Relaxed crystal structures

DyBiTe3 (R3m), relaxed in r2SCAN+rVV10:
{"group": "R3m", "cell": {"a": 4.358, "c": 31.348}, "sites": [["Dy", "3a", 0, 0, 0], ["Bi", "3a", 0, 0, 0.2026], ["Te", "3a", 0, 0, 0.3848], ["Te", "3a", 0, 0, 0.6055], ["Te", "3a", 0, 0, 0.8155]]}

Pb4Bi2Te7 (R-3m), relaxed in r2SCAN+rVV10:
{"group": "R-3m", "cell": {"a": 4.51, "c": 76.438}, "sites": [["Pb", "6c", 0, 0, 0.0751], ["Pb", "6c", 0, 0, 0.3083], ["Bi", "6c", 0, 0, 0.4595], ["Te", "3a", 0, 0, 0], ["Te", "6c", 0, 0, 0.1476], ["Te", "6c", 0, 0, 0.2333], ["Te", "6c", 0, 0, 0.3833]]}

Bi8Te3 (R-3m), relaxed in r2SCAN+rVV10:
{"group": "R-3m", "cell": {"a": 4.474, "c": 66.72}, "sites": [["Bi", "6c", 0, 0, 0.0928], ["Bi", "6c", 0, 0, 0.1789], ["Bi", "6c", 0, 0, 0.363], ["Bi", "6c", 0, 0, 0.4506], ["Te", "3a", 0, 0, 0], ["Te", "6c", 0, 0, 0.2784]]}

Bi2Te3 (R-3m), relaxed in r2SCAN+rVV10:
{"group": "R-3m", "cell": {"a": 4.393, "c": 31.468}, "sites": [["Bi", "6c", 0, 0, 0.3982], ["Te", "3a", 0, 0, 0], ["Te", "6c", 0, 0, 0.2141]]}

Bi2Te3 (R-3m), relaxed in r2SCANh:
{"group": "R-3m", "cell": {"a": 4.398, "c": 32.495}, "sites": [["Bi", "6c", 0, 0, 0.3963], ["Te", "3a", 0, 0, 0], ["Te", "6c", 0, 0, 0.2179]]}
